Relaxed point defects in LiCs2Ge3As (P213)

Each is one defect in a periodic cell, named by the atoms that it adds and removes. Nearby atoms may have rearranged, and its site needn't be the most stable one. Unless it was free, the lattice is the bulk crystal's, which may come from another functional.

Ge in place of one Cs atom (As8Cs15Ge25Li8, charge +1), relaxed in r2SCAN:
56
Lattice="9.5884 9.5884 0 9.5884 0 -9.5884 0 9.5884 -9.5884" pbc="T T T"
As 10.487 10.466 -18.365
Ge 13.496 13.554 -18.278
Ge 15.267 15.333 -18.302
Ge 18.302 18.292 -18.335
Li 11.965 11.968 -16.839
Li 16.847 16.758 -16.79
Ge 15.258 18.369 -15.423
Ge 13.546 10.562 -15.321
Ge 10.587 13.493 -15.262
As 18.373 15.202 -15.346
Cs 14.669 14.657 -14.252
Cs 9.255 9.224 -14.134
As 13.454 18.45 -13.698
Ge 10.551 5.618 -13.557
As 13.581 8.756 -13.556
Ge 5.672 10.552 -13.624
Ge 18.438 13.391 -13.629
Ge 15.329 10.527 -13.538
Ge 8.778 13.472 -13.488
Ge 10.561 15.236 -13.446
Li 11.989 16.991 -12.192
Li 12.059 7.222 -12.122
Cs 11.897 11.81 -12.129
Li 16.886 11.994 -12.079
Li 7.126 12.062 -12.04
Ge 10.439 8.642 -10.612
Ge 8.629 10.428 -10.634
Ge 13.47 5.743 -10.487
Ge 18.299 10.475 -10.544
As 5.675 13.547 -10.475
Ge 10.508 18.255 -10.513
As 15.343 13.629 -10.392
Ge 13.556 15.492 -10.418
Ge 6.498 6.577 -10.197
Cs 9.761 4.768 -9.736
Cs 4.761 9.83 -9.698
Cs 14.384 9.537 -9.642
Cs 9.486 14.368 -9.608
Ge 8.442 8.432 -9.133
Ge 13.239 13.446 -8.965
As 10.267 10.292 -8.732
Ge 5.446 5.425 -8.227
Li 11.736 11.754 -7.302
Cs 11.97 7.193 -7.155
Cs 7.215 12.008 -7.193
Cs 7.454 2.316 -7.067
Li 7.289 7.169 -7.13
Cs 2.292 7.404 -7.018
Ge 13.54 10.643 -5.884
Ge 5.735 8.757 -5.766
Ge 10.659 13.512 -5.828
As 8.793 5.682 -5.651
Cs 9.587 9.565 -4.845
Cs 4.819 4.813 -4.594
Cs 2.424 2.374 -2.439
Cs 7.222 7.188 -2.395

Ge in place of one Cs atom (As8Cs15Ge25Li8, charge +3, atomic moments summing to 0.8 μB), loosely relaxed in r2SCAN:
56
Lattice="9.5884 9.5884 0 9.5884 0 -9.5884 0 9.5884 -9.5884" pbc="T T T"
Ge 18.235 18.215 -18.351
As 10.418 10.38 -18.333
Ge 13.427 13.474 -18.292
Ge 15.181 15.28 -18.313
Li 11.935 11.886 -16.843
Li 16.716 16.757 -16.826
Ge 15.244 18.348 -15.373
Ge 13.501 10.481 -15.341
Ge 10.536 13.393 -15.263
As 18.328 15.274 -15.33
Cs 9.431 9.53 -14.409
Cs 14.713 14.747 -14.053
As 13.519 8.679 -13.598
Ge 15.315 10.413 -13.568
Ge 5.632 10.522 -13.598
As 13.446 18.39 -13.621
Ge 18.344 13.34 -13.522
Ge 8.765 13.382 -13.469
Ge 10.503 15.185 -13.483
Ge 10.087 5.804 -13.293
Li 12.132 7.1 -12.197
Cs 12.141 11.994 -12.17
Li 11.959 16.873 -12.16
Li 6.983 12.116 -12.109
Li 16.709 11.913 -11.98
Ge 8.026 7.854 -10.598
Ge 8.494 10.369 -10.606
Ge 18.264 10.41 -10.55
Ge 13.378 5.659 -10.487
Ge 10.504 8.557 -10.543
As 5.609 13.496 -10.479
Ge 13.431 15.392 -10.496
Ge 10.455 18.191 -10.515
As 15.295 13.473 -10.416
Cs 4.642 9.639 -9.711
Cs 9.504 14.437 -9.651
Cs 14.444 9.497 -9.625
Cs 9.659 4.534 -9.515
Ge 5.959 6.024 -9.256
As 10.43 10.508 -9.023
Ge 13.502 13.63 -8.757
Ge 8.828 8.776 -8.392
Cs 7.251 2.34 -7.16
Cs 2.365 7.31 -7.157
Cs 6.952 12.08 -7.161
Li 12.03 12.062 -7.235
Li 7.178 6.992 -7.054
Cs 12.084 7.02 -7.015
Ge 5.697 8.686 -5.802
Ge 13.444 10.53 -5.833
As 8.729 5.561 -5.67
Ge 10.434 13.484 -5.729
Cs 4.843 4.773 -4.766
Cs 9.593 9.49 -4.664
Cs 2.429 2.317 -2.372
Cs 7.152 7.106 -2.411

Ge in place of one Cs atom (As8Cs15Ge25Li8, charge -1), relaxed in r2SCAN:
56
Lattice="9.5884 9.5884 0 9.5884 0 -9.5884 0 9.5884 -9.5884" pbc="T T T"
As 10.414 10.542 -18.445
Ge 18.222 18.377 -18.398
Ge 13.512 13.545 -18.29
Ge 15.281 15.329 -18.295
Li 11.99 11.935 -16.862
Li 16.841 16.802 -16.797
Ge 13.636 10.548 -15.369
Ge 15.23 18.411 -15.422
Ge 10.552 13.458 -15.298
As 18.331 15.226 -15.306
Cs 14.72 14.674 -14.15
Cs 9.126 9.263 -13.966
As 13.631 8.756 -13.593
Ge 15.417 10.487 -13.593
Ge 5.635 10.584 -13.612
Ge 18.443 13.383 -13.617
As 13.465 18.417 -13.646
Ge 10.521 5.642 -13.524
Ge 8.768 13.447 -13.508
Ge 10.536 15.231 -13.507
Li 16.812 12.014 -12.15
Li 12.074 7.278 -12.119
Cs 12.019 11.872 -12.105
Li 12.021 16.867 -12.122
Li 7.168 12.032 -11.983
Ge 18.27 10.488 -10.669
As 15.315 13.379 -10.615
Ge 13.493 5.744 -10.497
Ge 10.532 8.693 -10.537
Ge 8.71 10.459 -10.512
As 5.702 13.547 -10.473
Ge 13.508 15.231 -10.536
Ge 10.477 18.271 -10.535
Ge 6.436 6.103 -9.975
Cs 9.736 4.846 -9.814
Cs 4.912 9.483 -9.753
Cs 14.371 9.624 -9.678
Cs 9.706 14.378 -9.584
Ge 8.641 8.528 -8.905
Ge 13.601 13.303 -8.826
As 10.433 10.38 -8.694
Ge 4.786 5.944 -8.073
Li 11.894 11.938 -7.381
Li 7.174 7.004 -7.327
Cs 7.319 2.464 -7.185
Cs 11.985 7.178 -7.154
Cs 7.241 12.008 -7.228
Cs 2.014 7.657 -6.874
Ge 5.794 8.695 -5.808
Ge 13.449 10.627 -5.818
Ge 10.643 13.559 -5.819
As 8.746 5.652 -5.691
Cs 9.593 9.557 -4.919
Cs 4.768 4.848 -4.682
Cs 2.468 2.361 -2.377
Cs 7.23 7.155 -2.412

Ge in place of one Cs atom (As8Cs15Ge25Li8, charge -3), loosely relaxed in r2SCAN:
56
Lattice="9.5884 9.5884 0 9.5884 0 -9.5884 0 9.5884 -9.5884" pbc="T T T"
As 10.585 10.298 -18.442
Ge 18.355 18.178 -18.382
Ge 15.328 15.212 -18.305
Ge 13.415 13.676 -17.833
Li 12.096 11.787 -16.947
Li 16.792 16.733 -16.778
Ge 10.407 13.061 -15.49
Ge 15.266 18.473 -15.394
As 18.445 15.197 -15.29
Ge 12.927 13.837 -15.175
Ge 13.142 10.831 -14.833
Cs 9.55 9.48 -14.14
Ge 10.831 15.097 -13.791
As 13.53 18.484 -13.569
As 13.879 8.247 -13.475
Ge 5.804 10.568 -13.515
Ge 8.928 13.43 -13.455
Ge 18.415 13.396 -13.508
Ge 10.49 5.682 -13.37
Ge 15.101 10.42 -13.341
Cs 6.414 6.417 -12.758
Li 12.126 16.696 -12.19
Li 12.101 7.269 -11.983
Li 16.719 11.988 -11.968
Li 7.218 12.175 -11.945
Cs 12.082 12.149 -11.77
As 5.697 13.72 -10.719
Ge 18.356 10.383 -10.591
Ge 10.511 18.104 -10.629
Ge 10.51 8.776 -10.467
Ge 8.672 10.534 -10.461
Ge 13.378 5.727 -10.279
As 15.25 13.518 -10.306
Ge 13.414 15.295 -10.318
Cs 14.434 9.482 -9.692
Cs 4.976 9.653 -9.676
Cs 9.604 4.965 -9.538
Cs 9.497 14.343 -9.545
Ge 5.735 5.834 -8.665
Ge 8.718 8.737 -8.695
As 10.447 10.539 -8.675
Ge 13.582 13.617 -8.445
Cs 7.308 2.331 -7.261
Li 11.984 12.007 -7.257
Cs 12.093 7.414 -7.121
Cs 2.421 7.312 -6.992
Li 7.241 7.314 -7.041
Cs 6.9 12.219 -6.916
Ge 5.504 9.076 -5.871
As 8.802 5.53 -5.746
Ge 13.556 10.751 -5.656
Ge 10.715 13.496 -5.577
Cs 9.588 9.667 -4.851
Cs 5.009 4.814 -4.73
Cs 7.381 7.086 -2.51
Cs 2.544 2.472 -2.161

Ge in place of one Cs atom (As8Cs15Ge25Li8, charge +2, atomic moments summing to 0.4 μB), loosely relaxed in r2SCAN:
56
Lattice="9.5884 9.5884 0 9.5884 0 -9.5884 0 9.5884 -9.5884" pbc="T T T"
As 10.425 10.375 -18.357
Ge 18.238 18.214 -18.373
Ge 13.432 13.475 -18.283
Ge 15.185 15.278 -18.313
Li 11.937 11.883 -16.846
Li 16.723 16.769 -16.844
As 18.363 15.276 -15.355
Ge 15.24 18.369 -15.395
Ge 13.497 10.481 -15.328
Ge 10.538 13.384 -15.247
Cs 9.445 9.564 -14.413
Cs 14.717 14.737 -14.101
As 13.499 8.685 -13.577
Ge 5.63 10.535 -13.616
As 13.451 18.387 -13.636
Ge 15.294 10.428 -13.548
Ge 18.351 13.327 -13.549
Ge 8.769 13.383 -13.456
Ge 10.507 15.194 -13.484
Ge 10.068 5.807 -13.279
Li 12.1 7.126 -12.146
Cs 12.151 12.026 -12.065
Li 7.004 12.085 -12.085
Li 12.001 16.838 -12.143
Li 16.685 11.942 -11.954
Ge 8.464 10.276 -10.653
Ge 7.91 7.713 -10.566
Ge 10.427 8.552 -10.561
Ge 18.264 10.411 -10.571
Ge 13.467 15.355 -10.553
Ge 13.387 5.656 -10.488
As 5.61 13.487 -10.476
As 15.254 13.551 -10.52
Ge 10.452 18.194 -10.545
Cs 4.648 9.598 -9.715
Cs 14.419 9.549 -9.626
Cs 9.571 14.416 -9.648
Cs 9.629 4.535 -9.505
Ge 5.911 5.988 -9.099
As 10.375 10.49 -9.012
Ge 13.665 13.775 -8.601
Ge 8.773 8.745 -8.416
Li 12.109 12.127 -7.276
Cs 7.219 2.385 -7.222
Cs 2.435 7.302 -7.215
Cs 6.97 12.033 -7.194
Cs 12.054 7.049 -7.054
Li 7.133 6.955 -7.029
Ge 5.696 8.679 -5.761
Ge 13.427 10.547 -5.829
As 8.733 5.557 -5.664
Ge 10.476 13.485 -5.733
Cs 4.875 4.787 -4.758
Cs 9.6 9.487 -4.695
Cs 2.441 2.313 -2.366
Cs 7.163 7.111 -2.401

Ge in place of one Cs atom (As8Cs15Ge25Li8, charge -2, atomic moments summing to 0.4 μB), relaxed in r2SCAN:
56
Lattice="9.5884 9.5884 0 9.5884 0 -9.5884 0 9.5884 -9.5884" pbc="T T T"
As 10.413 10.538 -18.458
Ge 18.217 18.378 -18.414
Ge 13.504 13.551 -18.295
Ge 15.275 15.332 -18.304
Li 11.992 11.929 -16.863
Li 16.829 16.81 -16.802
Ge 13.65 10.547 -15.368
Ge 15.202 18.417 -15.427
Ge 10.55 13.458 -15.297
As 18.337 15.22 -15.317
Cs 14.774 14.753 -13.998
Cs 9.097 9.248 -13.942
As 13.639 8.754 -13.595
Ge 15.439 10.475 -13.602
Ge 5.611 10.589 -13.62
Ge 18.442 13.375 -13.626
As 13.469 18.395 -13.617
Ge 10.525 5.635 -13.531
Ge 8.77 13.441 -13.505
Ge 10.538 15.229 -13.504
Li 12.066 7.292 -12.12
Cs 12.055 11.906 -12.084
Li 16.8 12.018 -12.127
Li 12.066 16.819 -12.079
Li 7.166 12.013 -11.981
Ge 18.286 10.472 -10.698
As 15.329 13.376 -10.607
Ge 13.485 5.748 -10.505
Ge 10.535 8.7 -10.515
Ge 8.685 10.432 -10.494
As 5.693 13.549 -10.482
Ge 13.494 15.247 -10.451
Ge 10.483 18.258 -10.54
Ge 6.414 6.196 -10.078
Cs 9.669 4.841 -9.834
Cs 4.899 9.393 -9.754
Cs 14.373 9.704 -9.666
Cs 9.801 14.385 -9.585
Ge 8.655 8.507 -8.866
Ge 13.647 13.246 -8.759
As 10.438 10.426 -8.707
Ge 4.763 5.993 -8.075
Li 7.139 6.928 -7.389
Li 11.931 11.96 -7.41
Cs 7.286 2.496 -7.229
Cs 11.988 7.183 -7.152
Cs 7.23 12.015 -7.235
Cs 2.007 7.674 -6.883
Ge 5.795 8.674 -5.823
Ge 13.417 10.628 -5.821
Ge 10.645 13.546 -5.824
As 8.741 5.652 -5.685
Cs 9.6 9.552 -4.94
Cs 4.763 4.814 -4.755
Cs 2.473 2.356 -2.374
Cs 7.216 7.147 -2.414

Ge in place of one Li atom (As8Cs16Ge25Li7, charge +1), relaxed in r2SCAN:
56
Lattice="9.5884 9.5884 0 9.5884 0 -9.5884 0 9.5884 -9.5884" pbc="T T T"
Ge 15.564 15.578 -18.486
Ge 17.921 17.937 -18.488
As 10.155 10.143 -18.044
Ge 13.762 13.872 -17.904
Ge 11.972 12.045 -17.233
Li 16.833 16.704 -16.533
Ge 13.56 10.807 -15.504
Ge 10.755 13.343 -15.288
Ge 15.271 18.326 -15.225
As 18.364 15.215 -15.138
Cs 9.521 9.508 -14.334
Cs 14.495 14.501 -14.239
As 13.284 8.971 -13.784
Ge 8.847 13.328 -13.665
Ge 15.171 10.625 -13.6
Ge 10.614 15.182 -13.6
Ge 5.692 10.541 -13.46
Ge 10.563 5.611 -13.371
Ge 18.368 13.43 -13.373
As 13.503 18.381 -13.441
Li 12.08 7.289 -12.046
Li 12.009 16.825 -11.998
Cs 7.207 7.167 -11.902
Li 16.728 12.018 -11.899
Li 7.189 12.064 -11.94
Cs 12.009 11.986 -11.843
Ge 10.484 8.672 -10.486
Ge 8.687 10.468 -10.509
Ge 13.479 5.728 -10.388
Ge 18.186 10.381 -10.432
As 15.246 13.535 -10.413
Ge 13.452 15.314 -10.432
Ge 10.372 18.171 -10.424
As 5.645 13.498 -10.343
Cs 9.558 4.831 -9.582
Cs 4.834 9.555 -9.623
Cs 14.335 9.638 -9.562
Cs 9.631 14.335 -9.566
Ge 8.69 8.696 -8.71
As 10.453 10.454 -8.723
Ge 5.649 5.725 -8.644
Ge 13.471 13.532 -8.645
Cs 7.151 2.35 -7.191
Li 7.241 7.17 -7.153
Li 11.944 11.95 -7.232
Cs 7.338 12.08 -7.158
Cs 2.294 7.139 -7.131
Cs 12.03 7.311 -7.111
As 8.902 5.515 -5.869
Ge 5.573 8.859 -5.88
Ge 13.491 10.541 -5.655
Ge 10.555 13.427 -5.581
Cs 4.724 4.716 -4.811
Cs 9.646 9.649 -4.776
Cs 7.163 7.111 -2.708
Cs 2.405 2.335 -2.172

Ge in place of one Li atom (As8Cs16Ge25Li7, charge -1), relaxed in r2SCAN:
56
Lattice="9.5884 9.5884 0 9.5884 0 -9.5884 0 9.5884 -9.5884" pbc="T T T"
Ge 15.613 15.635 -18.521
Ge 17.987 17.97 -18.414
As 10.217 10.286 -18.126
Ge 13.68 14.02 -17.999
Ge 12.14 12.12 -17.319
Li 16.782 16.727 -16.528
Ge 10.812 13.311 -15.463
Ge 12.977 10.49 -15.246
Ge 15.226 18.344 -15.175
As 18.306 15.196 -15.149
Cs 9.461 9.5 -14.396
Cs 14.444 14.385 -14.303
Ge 15.072 10.693 -13.75
Ge 8.93 13.272 -13.798
Ge 10.71 15.102 -13.71
Ge 10.517 5.661 -13.387
Ge 5.666 10.57 -13.42
As 13.447 18.433 -13.4
Ge 18.351 13.456 -13.339
As 14.164 8.451 -13.164
Li 12.076 7.425 -12.177
Li 16.676 11.931 -12.022
Li 7.206 12.128 -11.966
Li 11.957 16.793 -12.019
Cs 7.159 7.165 -11.882
Cs 12.02 11.889 -11.885
Ge 13.545 5.855 -10.483
Ge 10.451 8.69 -10.508
Ge 18.164 10.344 -10.455
Ge 8.642 10.486 -10.517
As 15.244 13.521 -10.429
Ge 13.445 15.307 -10.444
Ge 10.402 18.177 -10.38
As 5.65 13.551 -10.349
Cs 14.42 9.589 -9.712
Cs 9.647 4.788 -9.569
Cs 4.728 9.591 -9.482
Cs 9.668 14.301 -9.456
Ge 5.653 5.724 -8.658
Ge 8.656 8.697 -8.732
As 10.408 10.471 -8.732
Ge 13.469 13.534 -8.652
Cs 7.123 2.348 -7.225
Li 11.94 11.95 -7.229
Cs 7.142 12.069 -7.155
Li 7.182 7.252 -7.114
Cs 12.023 7.393 -7.136
Cs 2.285 7.183 -7.048
As 8.923 5.546 -5.912
Ge 5.455 8.879 -5.866
Ge 13.471 10.589 -5.621
Ge 10.528 13.434 -5.565
Cs 9.456 9.673 -4.777
Cs 4.778 4.914 -4.735
Cs 7.58 6.883 -2.611
Cs 2.395 2.389 -2.135

Ge in place of one Li atom (As8Cs16Ge25Li7, charge -3), loosely relaxed in r2SCAN:
56
Lattice="9.5884 9.5884 0 9.5884 0 -9.5884 0 9.5884 -9.5884" pbc="T T T"
Ge 15.576 15.731 -18.467
Ge 17.998 18.075 -18.383
As 10.372 10.38 -18.196
Ge 13.784 13.882 -18.135
Ge 12.47 12.019 -17.589
Li 16.836 16.76 -16.552
Ge 12.98 10.613 -15.504
Ge 10.557 13.095 -15.352
Ge 15.205 18.28 -15.19
As 18.285 15.176 -15.134
Cs 9.529 9.569 -14.38
Cs 14.314 14.328 -14.443
Ge 15.041 10.72 -13.871
Ge 10.602 14.999 -13.611
Ge 10.525 5.657 -13.388
Ge 5.636 10.486 -13.412
Ge 8.668 13.437 -13.442
As 13.404 18.36 -13.438
Ge 18.375 13.431 -13.317
As 14.052 8.561 -13.136
Li 12.087 7.402 -12.124
Li 16.656 11.903 -12.079
Li 11.858 16.73 -12.055
Cs 11.974 11.828 -11.983
Cs 7.178 7.067 -11.898
Li 7.12 12.121 -11.931
As 5.914 13.913 -10.612
Ge 10.426 8.63 -10.479
Ge 8.616 10.427 -10.504
Ge 13.432 15.284 -10.45
Ge 13.519 5.893 -10.435
Ge 18.203 10.41 -10.44
As 15.217 13.475 -10.44
Ge 10.387 18.187 -10.391
Cs 14.392 9.619 -9.658
Cs 4.8 9.475 -9.585
Cs 9.579 14.347 -9.617
Cs 9.775 4.641 -9.418
Ge 5.649 5.683 -8.666
Ge 8.639 8.658 -8.691
As 10.398 10.43 -8.727
Ge 13.449 13.508 -8.655
Cs 7.083 12.053 -7.28
Li 11.918 11.947 -7.231
Cs 7.187 2.336 -7.122
Cs 2.241 7.218 -7.076
Cs 11.965 7.188 -7.106
Li 7.195 7.193 -7.045
Ge 5.353 8.814 -5.874
As 8.787 5.481 -5.746
Ge 13.461 10.536 -5.641
Ge 10.524 13.435 -5.568
Cs 9.487 9.677 -4.808
Cs 4.894 4.987 -4.663
Cs 7.507 7.185 -2.602
Cs 2.556 2.419 -2.112

Ge in place of one Li atom (As8Cs16Ge25Li7, charge -2, atomic moments summing to 0.4 μB), loosely relaxed in r2SCAN:
56
Lattice="9.5884 9.5884 0 9.5884 0 -9.5884 0 9.5884 -9.5884" pbc="T T T"
Ge 15.602 15.717 -18.47
Ge 17.982 18.021 -18.377
As 10.289 10.325 -18.159
Ge 13.756 13.944 -18.063
Ge 12.343 12.015 -17.537
Li 16.81 16.758 -16.501
Ge 12.983 10.565 -15.419
Ge 10.652 13.138 -15.438
Ge 15.215 18.336 -15.17
As 18.302 15.192 -15.124
Cs 9.491 9.552 -14.386
Cs 14.38 14.359 -14.368
Ge 15.05 10.726 -13.841
Ge 10.678 15.026 -13.674
Ge 8.791 13.382 -13.568
Ge 10.533 5.658 -13.376
Ge 5.643 10.558 -13.409
As 13.423 18.419 -13.408
Ge 18.369 13.447 -13.314
As 14.124 8.527 -13.133
Li 12.088 7.421 -12.152
Li 16.662 11.914 -12.052
Li 11.892 16.757 -12.048
Cs 7.186 7.117 -11.884
Cs 12.002 11.868 -11.946
Li 7.172 12.147 -11.944
Ge 13.549 5.894 -10.452
Ge 10.451 8.667 -10.494
Ge 8.641 10.464 -10.51
Ge 13.453 15.304 -10.451
Ge 18.18 10.373 -10.439
As 15.241 13.5 -10.431
As 5.79 13.729 -10.435
Ge 10.384 18.17 -10.372
Cs 14.399 9.637 -9.688
Cs 9.637 14.324 -9.556
Cs 9.715 4.718 -9.49
Cs 4.79 9.525 -9.544
Ge 5.661 5.71 -8.662
Ge 8.66 8.683 -8.71
As 10.416 10.455 -8.728
Ge 13.466 13.531 -8.655
Cs 7.165 2.36 -7.154
Li 11.929 11.962 -7.229
Cs 7.126 12.074 -7.207
Cs 2.255 7.188 -7.063
Li 7.202 7.216 -7.071
Cs 12.003 7.293 -7.103
Ge 5.39 8.84 -5.869
As 8.856 5.507 -5.808
Ge 13.46 10.581 -5.626
Ge 10.528 13.437 -5.557
Cs 9.441 9.661 -4.787
Cs 4.85 4.971 -4.691
Cs 7.554 7.023 -2.58
Cs 2.459 2.398 -2.128

As in place of one Cs atom (As9Cs15Ge24Li8, charge +2), relaxed in r2SCAN:
56
Lattice="9.5884 9.5884 0 9.5884 0 -9.5884 0 9.5884 -9.5884" pbc="T T T"
Ge 13.371 13.534 -18.382
Ge 15.125 15.346 -18.38
As 10.435 10.361 -18.312
Ge 18.242 18.192 -18.317
Li 11.984 11.889 -16.845
Li 16.721 16.685 -16.792
Ge 15.17 18.362 -15.456
Ge 13.565 10.396 -15.392
Ge 10.546 13.387 -15.286
As 18.344 15.227 -15.304
Cs 9.289 9.271 -14.316
Ge 5.602 10.526 -13.659
As 13.352 18.462 -13.715
Ge 10.563 5.565 -13.58
As 13.624 8.619 -13.623
Ge 15.33 10.422 -13.578
Ge 8.777 13.339 -13.474
Ge 18.385 13.429 -13.53
Cs 15.075 15.165 -13.537
Ge 10.537 15.119 -13.449
Cs 12.052 11.797 -12.357
Li 12.103 7.123 -12.3
Li 11.936 16.901 -12.182
Li 6.972 12.078 -12.12
Li 16.781 11.95 -12.028
Ge 10.417 8.439 -10.754
Ge 8.554 10.3 -10.673
Ge 13.366 5.704 -10.585
Ge 18.267 10.386 -10.518
As 5.597 13.535 -10.519
Ge 10.472 18.157 -10.47
Ge 13.37 15.484 -10.288
As 15.359 13.422 -10.19
As 8.154 7.807 -9.89
Cs 9.674 4.518 -9.708
Cs 14.411 9.48 -9.686
Cs 4.72 9.706 -9.723
Cs 9.399 14.302 -9.584
Ge 5.964 6.027 -9.124
Ge 13.208 13.368 -9.107
As 10.558 10.156 -9.01
Ge 8.294 9.595 -8.175
Li 11.768 11.859 -7.421
Cs 7.375 2.279 -7.07
Li 7.433 7.12 -7.136
Cs 12.024 6.992 -7.029
Cs 2.295 7.284 -7.049
Cs 6.726 12.493 -6.85
Ge 13.45 10.62 -5.924
Ge 5.826 8.683 -5.821
Ge 10.478 13.399 -5.835
As 8.748 5.551 -5.638
Cs 4.806 4.809 -4.88
Cs 9.582 9.612 -4.682
Cs 2.428 2.356 -2.452
Cs 7.197 7.091 -2.438

As in place of one Cs atom (As9Cs15Ge24Li8, charge +4), relaxed in r2SCAN:
56
Lattice="9.5884 9.5884 0 9.5884 0 -9.5884 0 9.5884 -9.5884" pbc="T T T"
As 10.475 10.358 -18.297
Ge 13.459 13.477 -18.307
Ge 15.209 15.293 -18.331
Ge 18.295 18.184 -18.305
Li 11.999 11.89 -16.829
Li 16.696 16.765 -16.798
Ge 15.192 18.376 -15.417
Ge 13.544 10.474 -15.335
Ge 10.559 13.41 -15.267
As 18.318 15.454 -15.133
Cs 9.428 9.62 -14.47
Cs 14.742 14.787 -13.945
As 13.381 18.459 -13.682
Ge 5.608 10.536 -13.638
Ge 15.354 10.472 -13.568
As 13.569 8.717 -13.545
Ge 8.757 13.405 -13.492
Ge 10.519 15.179 -13.465
Ge 18.514 13.491 -13.243
Ge 9.676 6.256 -12.866
Cs 12.027 11.881 -12.267
Li 12.208 7.086 -12.212
Li 11.975 16.897 -12.188
Li 6.999 12.086 -12.127
Li 16.766 11.912 -11.917
As 8.231 7.495 -10.803
Ge 10.562 8.61 -10.766
Ge 8.446 10.16 -10.816
Ge 13.403 5.65 -10.494
Ge 18.333 10.382 -10.517
As 5.652 13.506 -10.489
Ge 10.516 18.151 -10.466
Ge 13.465 15.492 -10.39
As 15.38 13.425 -10.232
Cs 4.751 9.602 -9.793
Cs 9.462 14.402 -9.684
Cs 14.444 9.497 -9.646
Cs 9.765 4.473 -9.396
Ge 6.157 6.094 -9.37
Ge 13.267 13.462 -9.095
As 10.366 10.161 -8.895
Ge 8.382 8.798 -8.584
Li 11.783 11.951 -7.34
Cs 6.912 12.094 -7.183
Cs 7.305 2.306 -7.12
Cs 2.402 7.357 -7.099
Li 7.179 7.005 -7.008
Cs 12.075 7.025 -7.047
Ge 13.426 10.597 -5.91
Ge 5.737 8.68 -5.752
As 8.77 5.584 -5.684
Ge 10.178 13.531 -5.71
Cs 4.929 4.764 -4.73
Cs 9.583 9.504 -4.744
Cs 7.193 7.149 -2.404
Cs 2.483 2.303 -2.333

As in place of one Cs atom (As9Cs15Ge24Li8, charge -2), loosely relaxed in r2SCAN:
56
Lattice="9.5884 9.5884 0 9.5884 0 -9.5884 0 9.5884 -9.5884" pbc="T T T"
As 10.402 10.392 -18.444
Ge 13.455 13.52 -18.36
Ge 15.217 15.294 -18.372
Ge 18.222 18.223 -18.389
Li 11.923 11.912 -16.911
Li 16.777 16.696 -16.779
Ge 13.534 10.367 -15.504
Ge 10.382 13.445 -15.409
As 18.387 15.142 -15.366
Ge 15.197 18.372 -15.427
Cs 9.375 9.374 -14.042
As 13.504 8.627 -13.688
Ge 15.295 10.356 -13.689
Ge 18.371 13.347 -13.582
Ge 8.655 13.368 -13.57
Ge 10.367 15.203 -13.6
As 13.431 18.358 -13.622
Ge 5.677 10.443 -13.525
Ge 10.379 5.674 -13.41
Cs 15.858 15.826 -12.892
Cs 12.224 12.131 -12.56
Li 11.993 16.685 -12.156
Li 11.936 7.306 -12.062
Li 16.615 11.984 -12.1
Li 7.167 11.928 -11.962
Ge 13.41 5.73 -10.55
Ge 18.196 10.398 -10.622
As 5.623 13.529 -10.568
Ge 10.408 18.183 -10.606
Ge 13.259 15.103 -10.455
Ge 10.592 8.826 -10.371
Ge 8.804 10.588 -10.401
As 15.056 13.294 -10.449
As 7.317 7.373 -9.872
Cs 9.597 4.749 -9.715
Cs 14.35 9.511 -9.672
Cs 4.75 9.625 -9.749
Cs 9.465 14.365 -9.689
As 11.081 11.137 -9.3
Ge 13.08 13.139 -8.882
Ge 5.608 5.658 -8.806
Ge 8.891 8.907 -8.498
Cs 7.189 2.342 -7.264
Li 7.252 7.083 -7.346
Cs 2.32 7.17 -7.209
Cs 7.076 12.119 -7.108
Cs 12.073 7.043 -7.04
Li 11.74 11.784 -7.044
Ge 5.709 8.564 -5.875
As 8.557 5.578 -5.745
Ge 13.487 10.616 -5.725
Ge 10.697 13.518 -5.618
Cs 4.787 4.781 -4.91
Cs 9.56 9.515 -4.804
Cs 7.113 7.114 -2.463
Cs 2.415 2.361 -2.371

As in place of one Cs atom (As9Cs15Ge24Li8, charge -4), relaxed in r2SCAN:
56
Lattice="9.5884 9.5884 0 9.5884 0 -9.5884 0 9.5884 -9.5884" pbc="T T T"
As 10.417 10.408 -18.318
Ge 18.239 18.238 -18.299
Ge 13.451 13.52 -18.241
Ge 15.225 15.291 -18.23
Li 11.939 11.915 -16.767
Li 16.773 16.752 -16.671
Ge 13.582 10.404 -15.356
Ge 15.078 18.473 -15.419
Ge 10.43 13.491 -15.272
As 18.388 15.137 -15.296
Cs 9.192 9.248 -13.966
Ge 15.373 10.385 -13.57
Ge 5.532 10.585 -13.582
Ge 18.407 13.328 -13.557
Cs 14.921 14.987 -13.642
As 13.308 18.464 -13.639
Ge 10.552 5.53 -13.518
As 13.566 8.659 -13.546
Ge 8.647 13.479 -13.486
Ge 10.419 15.261 -13.48
Cs 11.926 11.865 -12.139
Li 11.88 7.292 -12.014
Li 12.056 16.707 -11.964
Li 7.202 11.911 -11.929
Li 16.652 12.089 -11.899
As 7.507 7.327 -11.608
Ge 18.229 10.43 -10.517
Ge 10.445 18.213 -10.492
Ge 13.438 5.732 -10.437
As 5.649 13.515 -10.422
Ge 10.592 8.823 -10.329
Ge 8.805 10.568 -10.342
As 14.876 13.175 -10.241
Ge 13.256 15.084 -10.189
Ge 6.209 6.008 -9.978
Cs 4.952 9.377 -9.922
Cs 9.562 4.887 -9.819
Cs 14.225 9.594 -9.583
Cs 9.603 14.25 -9.562
Ge 8.304 8.252 -9.42
As 10.617 10.646 -8.584
Ge 4.498 4.472 -8.014
Li 12.189 12.333 -7.642
Li 6.695 6.598 -7.484
Cs 7.192 11.956 -7.159
Cs 7.279 2.373 -7.125
Cs 11.871 7.183 -7.13
Cs 2.324 7.219 -7.029
Ge 5.758 8.559 -5.77
Ge 13.341 10.77 -5.81
Ge 10.628 13.342 -5.771
As 8.623 5.68 -5.695
Cs 9.594 9.582 -4.996
Cs 4.745 4.773 -4.557
Cs 2.377 2.344 -2.265
Cs 7.186 7.15 -2.334
